Relaxed structures: Li3AcP2

In Li3AcP2, a fraction x of the P atoms was replaced by As. Every composition used one cell of 12 atoms with 4 of these sites, and the atoms and the lattice relaxed.

Li3AcP2 (P-3m1), relaxed in HSE06 (our DFT code):
{"group": "P-3m1", "cell": {"a": 4.3, "c": 7.061}, "sites": [["Ac", "1b", 0, 0, 0.5], ["Li", "1a", 0, 0, 0], ["Li", "2d", "1/3", "2/3", 0.1318], ["P", "2d", "1/3", "2/3", 0.769]]}

Li3AcP2 (started in P-3m1), relaxed in PBEsol (our DFT code):
{"group": "C2/m", "cell": {"a": 7.395, "b": 4.272, "c": 7.006, "beta": 90.02}, "sites": [["Ac", "2c", 0, 0, 0.5], ["Li", "2a", 0, 0, 0], ["Li", "4i", 0.1666, 0.5, 0.1339], ["P", "4i", 0.1667, 0.5, 0.7686]]}

Li3AcP2 (started in P-3m1), relaxed in r2SCAN (our DFT code):
{"group": "C2/m", "cell": {"a": 7.479, "b": 4.32, "c": 7.096, "beta": 90.01}, "sites": [["Ac", "2c", 0, 0, 0.5], ["Li", "2a", 0, 0, 0], ["Li", "4i", 0.1666, 0.5, 0.1315], ["P", "4i", 0.1667, 0.5, 0.7691]]}

Li3AcP2 (started in P-3m1), relaxed in r2SCAN+D3(BJ)-ATM (our DFT code):
{"group": "C2/m", "cell": {"a": 7.431, "b": 4.292, "c": 7.06, "beta": 90.01}, "sites": [["Ac", "2c", 0, 0, 0.5], ["Li", "2a", 0, 0, 0], ["Li", "4i", 0.1666, 0.5, 0.1314], ["P", "4i", 0.1667, 0.5, 0.77]]}

Li3AcP2 (started in P-3m1), relaxed in SCAN+rVV10 (VASP):
{"group": "C2/m", "cell": {"a": 7.427, "b": 4.282, "c": 7.043, "beta": 90.01}, "sites": [["Ac", "2c", 0, 0, 0.5], ["Li", "2a", 0, 0, 0], ["Li", "4i", 0.1658, 0.5, 0.8692], ["P", "4i", 0.1666, 0.5, 0.2302]]}

Li3AcP2 (P-3m1), relaxed in HISS (our DFT code):
{"group": "P-3m1", "cell": {"a": 4.304, "c": 7.069}, "sites": [["Ac", "1b", 0, 0, 0.5], ["Li", "1a", 0, 0, 0], ["Li", "2d", "1/3", "2/3", 0.1315], ["P", "2d", "1/3", "2/3", 0.7687]]}

Li6Ac2AsP3 (Cm), relaxed in PBEsol (our DFT code):
{"group": "Cm", "cell": {"a": 15.938, "b": 4.3, "c": 7.443, "beta": 117.81}, "sites": [["Ac", "2a", 0.2479, 0.5, 0.75], ["Ac", "2a", 0.249, 0, 0.2468], ["As", "2a", 0.3851, 0, 0.7185], ["Li", "2a", 0.0002, 0.5, 0.5008], ["Li", "2a", 0.0667, 0, 0.3989], ["Li", "2a", 0.0695, 0.5, 0.9042], ["Li", "2a", 0.4337, 0, 0.1053], ["Li", "2a", 0.4339, 0.5, 0.5952], ["Li", "2a", 0.4984, 0.5, 0.9979], ["P", "2a", 0.1159, 0, 0.7822], ["P", "2a", 0.1164, 0.5, 0.2836], ["P", "2a", 0.3834, 0.5, 0.2164]]}

Li6Ac2AsP3 (Cm), relaxed in r2SCAN (our DFT code):
{"group": "Cm", "cell": {"a": 16.137, "b": 4.347, "c": 7.526, "beta": 117.78}, "sites": [["Ac", "2a", 0.248, 0.5, 0.7499], ["Ac", "2a", 0.249, 0, 0.247], ["As", "2a", 0.3855, 0, 0.7188], ["Li", "2a", 0.0001, 0.5, 0.5012], ["Li", "2a", 0.0655, 0, 0.3975], ["Li", "2a", 0.0683, 0.5, 0.9031], ["Li", "2a", 0.4349, 0, 0.1064], ["Li", "2a", 0.4351, 0.5, 0.5967], ["Li", "2a", 0.4979, 0.5, 0.9969], ["P", "2a", 0.1158, 0, 0.782], ["P", "2a", 0.1161, 0.5, 0.2834], ["P", "2a", 0.3838, 0.5, 0.2169]]}

Li6Ac2AsP3 (Cm), relaxed in r2SCAN+D3(BJ)-ATM (our DFT code):
{"group": "Cm", "cell": {"a": 16.048, "b": 4.319, "c": 7.478, "beta": 117.75}, "sites": [["Ac", "2a", 0.248, 0.5, 0.7499], ["Ac", "2a", 0.249, 0, 0.247], ["As", "2a", 0.3858, 0, 0.7192], ["Li", "2a", 0.0001, 0.5, 0.5009], ["Li", "2a", 0.0655, 0, 0.3976], ["Li", "2a", 0.0682, 0.5, 0.9029], ["Li", "2a", 0.435, 0, 0.1063], ["Li", "2a", 0.4351, 0.5, 0.5968], ["Li", "2a", 0.4982, 0.5, 0.9975], ["P", "2a", 0.1153, 0, 0.7815], ["P", "2a", 0.1156, 0.5, 0.2828], ["P", "2a", 0.3842, 0.5, 0.2174]]}

Li3AcAsP (C2/m), relaxed in PBEsol (our DFT code):
{"group": "C2/m", "cell": {"a": 16.032, "b": 4.326, "c": 7.494, "beta": 117.84}, "sites": [["Ac", "4i", 0.249, 0.5, 0.7447], ["As", "4i", 0.1155, 0.5, 0.9485], ["Li", "2a", 0, 0, 0], ["Li", "2d", 0, 0.5, 0.5], ["Li", "4i", 0.0658, 0, 0.7285], ["Li", "4i", 0.069, 0.5, 0.2397], ["P", "4i", 0.1169, 0, 0.4507]]}

Li3AcAsP (C2/m), relaxed in r2SCAN (our DFT code):
{"group": "C2/m", "cell": {"a": 16.23, "b": 4.373, "c": 7.576, "beta": 117.79}, "sites": [["Ac", "4i", 0.2491, 0.5, 0.7451], ["As", "4i", 0.1151, 0.5, 0.948], ["Li", "2a", 0, 0, 0], ["Li", "2d", 0, 0.5, 0.5], ["Li", "4i", 0.0647, 0, 0.7278], ["Li", "4i", 0.0677, 0.5, 0.238], ["P", "4i", 0.1166, 0, 0.4505]]}

Li3AcAsP (C2/m), relaxed in r2SCAN+D3(BJ)-ATM (our DFT code):
{"group": "C2/m", "cell": {"a": 16.14, "b": 4.344, "c": 7.527, "beta": 117.77}, "sites": [["Ac", "4i", 0.2491, 0.5, 0.7451], ["As", "4i", 0.1147, 0.5, 0.9477], ["Li", "2a", 0, 0, 0], ["Li", "2d", 0, 0.5, 0.5], ["Li", "4i", 0.0646, 0, 0.7277], ["Li", "4i", 0.0676, 0.5, 0.238], ["P", "4i", 0.1161, 0, 0.45]]}

Li3AcAsP (C2/m), relaxed in HISS (our DFT code):
{"group": "C2/m", "cell": {"a": 16.178, "b": 4.359, "c": 7.556, "beta": 117.79}, "sites": [["Ac", "4i", 0.2491, 0.5, 0.7451], ["As", "4i", 0.1152, 0.5, 0.9482], ["Li", "2a", 0, 0, 0], ["Li", "2d", 0, 0.5, 0.5], ["Li", "4i", 0.0646, 0, 0.7275], ["Li", "4i", 0.0678, 0.5, 0.2385], ["P", "4i", 0.1169, 0, 0.4509]]}

Li6Ac2As3P (Cm), relaxed in PBEsol (our DFT code):
{"group": "Cm", "cell": {"a": 16.127, "b": 4.356, "c": 7.539, "beta": 117.84}, "sites": [["Ac", "2a", 0.248, 0.5, 0.7502], ["Ac", "2a", 0.2488, 0, 0.2465], ["As", "2a", 0.1155, 0.5, 0.2822], ["As", "2a", 0.3836, 0, 0.7162], ["As", "2a", 0.3843, 0.5, 0.2181], ["Li", "2a", 0.0686, 0.5, 0.8967], ["Li", "2a", 0.0688, 0, 0.4077], ["Li", "2a", 0.4317, 0, 0.0969], ["Li", "2a", 0.4352, 0.5, 0.6031], ["Li", "2a", 0.4979, 0, 0.4962], ["Li", "2a", 0.4999, 0.5, 0.0014], ["P", "2a", 0.1178, 0, 0.7847]]}

Li6Ac2As3P (Cm), relaxed in r2SCAN (our DFT code):
{"group": "Cm", "cell": {"a": 16.326, "b": 4.402, "c": 7.62, "beta": 117.8}, "sites": [["Ac", "2a", 0.2481, 0.5, 0.7501], ["Ac", "2a", 0.2488, 0, 0.2468], ["As", "2a", 0.1153, 0.5, 0.282], ["As", "2a", 0.3841, 0, 0.7167], ["As", "2a", 0.3846, 0.5, 0.2185], ["Li", "2a", 0.0673, 0.5, 0.8955], ["Li", "2a", 0.0675, 0, 0.4064], ["Li", "2a", 0.433, 0, 0.098], ["Li", "2a", 0.4365, 0.5, 0.6046], ["Li", "2a", 0.4973, 0, 0.4949], ["Li", "2a", 0.4998, 0.5, 0.0021], ["P", "2a", 0.1176, 0, 0.7844]]}

Li6Ac2As3P (Cm), relaxed in r2SCAN+D3(BJ)-ATM (our DFT code):
{"group": "Cm", "cell": {"a": 16.234, "b": 4.373, "c": 7.57, "beta": 117.77}, "sites": [["Ac", "2a", 0.2481, 0.5, 0.7501], ["Ac", "2a", 0.2488, 0, 0.2468], ["As", "2a", 0.1148, 0.5, 0.2815], ["As", "2a", 0.3845, 0, 0.7171], ["As", "2a", 0.385, 0.5, 0.2189], ["Li", "2a", 0.0672, 0.5, 0.8956], ["Li", "2a", 0.0674, 0, 0.4061], ["Li", "2a", 0.4331, 0, 0.0983], ["Li", "2a", 0.4365, 0.5, 0.6045], ["Li", "2a", 0.4976, 0, 0.4957], ["Li", "2a", 0.4999, 0.5, 0.0016], ["P", "2a", 0.117, 0, 0.7838]]}

Li3AcAs2 (C2/m), relaxed in HSE06 (our DFT code):
{"group": "C2/m", "cell": {"a": 7.643, "b": 4.414, "c": 7.234, "beta": 90.01}, "sites": [["Ac", "2c", 0, 0, 0.5], ["As", "4i", 0.1667, 0.5, 0.7677], ["Li", "2a", 0, 0, 0], ["Li", "4i", 0.1667, 0.5, 0.1336]]}

Li3AcAs2 (C2/m), relaxed in PBEsol (our DFT code):
{"group": "C2/m", "cell": {"a": 7.587, "b": 4.384, "c": 7.17, "beta": 90.03}, "sites": [["Ac", "2c", 0, 0, 0.5], ["As", "4i", 0.1668, 0.5, 0.767], ["Li", "2a", 0, 0, 0], ["Li", "4i", 0.1666, 0.5, 0.1357]]}

Li3AcAs2 (C2/m), relaxed in r2SCAN (our DFT code):
{"group": "C2/m", "cell": {"a": 7.667, "b": 4.428, "c": 7.261, "beta": 90.02}, "sites": [["Ac", "2c", 0, 0, 0.5], ["As", "4i", 0.1667, 0.5, 0.7677], ["Li", "2a", 0, 0, 0], ["Li", "4i", 0.1666, 0.5, 0.1331]]}

Li3AcAs2 (C2/m), relaxed in r2SCAN+D3(BJ)-ATM (our DFT code):
{"group": "C2/m", "cell": {"a": 7.616, "b": 4.399, "c": 7.222, "beta": 90.02}, "sites": [["Ac", "2c", 0, 0, 0.5], ["As", "4i", 0.1667, 0.5, 0.7686], ["Li", "2a", 0, 0, 0], ["Li", "4i", 0.1666, 0.5, 0.1329]]}
